Relaxed surfaces of Li2CuAs (P63/mmc)

Miller indices refer to the conventional cell with roughly a = 4.1 Å, c = 7.9 Å. A slab's termination, or an adsorbate's site, needn't be the most stable one. Unless it was free, the lattice is the bulk crystal's, which may come from another functional.

A (11-20) slab with Cl added as an adsorbate (10 As, 1 Cl, 10 Cu and 20 Li atoms), relaxed in r2SCAN with the first 24 atoms held:
41
Lattice="7.1926 0 0 0 7.9271 0 0 0 22.4453" pbc="T T F"
As 6.163 1.982 5.705
As 1.029 5.945 5.705
Li 1.214 0.572 5.758
Li 1.214 3.392 5.758
Li 5.978 4.535 5.758
Li 5.978 7.355 5.758
Cu 3.917 1.982 6.117
Cu 3.276 5.945 6.117
As 2.39 1.982 7.866
Cu 7.187 1.982 7.866
Cu 0.005 5.945 7.866
As 4.803 5.945 7.866
Li 4.89 0.654 7.962
Li 4.89 3.309 7.962
Li 2.302 4.618 7.962
Li 2.302 7.273 7.962
Li 1.171 0.698 9.973
Cu 3.615 1.982 9.973
As 6.029 1.982 9.973
Li 1.171 3.265 9.973
Li 6.022 4.662 9.973
As 1.163 5.945 9.973
Cu 3.577 5.945 9.973
Li 6.022 7.229 9.973
As 2.424 1.982 12.001
Li 4.809 0.688 12.052
Cu 0.035 1.982 12.087
Li 4.809 3.275 12.052
Li 2.186 4.567 12.097
As 4.785 5.945 12.061
Cu 7.17 5.945 12.061
Li 2.186 7.323 12.097
Cu 3.28 5.945 13.824
Cu 3.727 1.982 14.021
As 6.064 1.982 14.102
Li 6.003 4.53 14.107
Li 6.003 7.361 14.107
As 1.016 5.945 14.21
Li 1.194 0.567 14.713
Li 1.194 3.396 14.713
Cl 2.499 1.982 15.928

A (11-20) slab with Cl added as an adsorbate (10 As, 1 Cl, 10 Cu and 20 Li atoms), relaxed in r2SCAN with the first 24 atoms held:
41
Lattice="7.1926 0 0 0 7.9271 0 0 0 22.4453" pbc="T T F"
As 6.163 1.982 5.705
As 1.029 5.945 5.705
Li 1.214 0.572 5.758
Li 1.214 3.392 5.758
Li 5.978 4.535 5.758
Li 5.978 7.355 5.758
Cu 3.917 1.982 6.117
Cu 3.276 5.945 6.117
As 2.39 1.982 7.866
Cu 7.187 1.982 7.866
Cu 0.005 5.945 7.866
As 4.803 5.945 7.866
Li 4.89 0.654 7.962
Li 4.89 3.309 7.962
Li 2.302 4.618 7.962
Li 2.302 7.273 7.962
Li 1.171 0.698 9.973
Cu 3.615 1.982 9.973
As 6.029 1.982 9.973
Li 1.171 3.265 9.973
Li 6.022 4.662 9.973
As 1.163 5.945 9.973
Cu 3.577 5.945 9.973
Li 6.022 7.229 9.973
Li 5.005 0.599 12.021
Cu 0.066 2.013 12.023
Cu 7.126 5.915 12.023
Li 2.187 7.328 12.021
As 2.464 2.003 12.079
Li 4.857 3.237 12.124
Li 2.335 4.69 12.124
As 4.729 5.925 12.079
Cu 3.886 1.616 13.953
Cu 3.307 6.311 13.953
As 6.224 2.013 14.117
As 0.969 5.914 14.117
Li 1.2 3.367 14.16
Li 5.993 4.561 14.16
Li 1.342 0.451 14.572
Li 5.851 7.476 14.572
Cl 3.596 0 15.675

A (11-20) slab (10 As, 10 Cu and 20 Li atoms), relaxed in r2SCAN with the first 24 atoms held:
40
Lattice="7.1926 0 0 0 7.9271 0 0 0 22.4453" pbc="T T F"
As 6.163 1.982 5.705
As 1.029 5.945 5.705
Li 1.214 0.572 5.758
Li 1.214 3.392 5.758
Li 5.978 4.535 5.758
Li 5.978 7.355 5.758
Cu 3.917 1.982 6.117
Cu 3.276 5.945 6.117
As 2.39 1.982 7.866
Cu 7.187 1.982 7.866
Cu 0.005 5.945 7.866
As 4.803 5.945 7.866
Li 4.89 0.654 7.962
Li 4.89 3.309 7.962
Li 2.302 4.618 7.962
Li 2.302 7.273 7.962
Li 1.171 0.698 9.973
Cu 3.615 1.982 9.973
As 6.029 1.982 9.973
Li 1.171 3.265 9.973
Li 6.022 4.662 9.973
As 1.163 5.945 9.973
Cu 3.577 5.945 9.973
Li 6.022 7.229 9.973
Li 4.89 0.654 11.975
Li 4.89 3.31 11.975
Li 2.298 4.618 11.987
Li 2.298 7.273 11.987
As 2.39 1.982 12.079
Cu 7.19 1.982 12.081
Cu 0.009 5.945 12.081
As 4.807 5.945 12.079
Cu 3.918 1.982 13.826
Cu 3.283 5.945 13.829
Li 1.211 0.572 14.186
As 6.165 1.982 14.24
Li 1.211 3.391 14.186
Li 5.984 4.537 14.176
As 1.038 5.945 14.241
Li 5.984 7.354 14.176
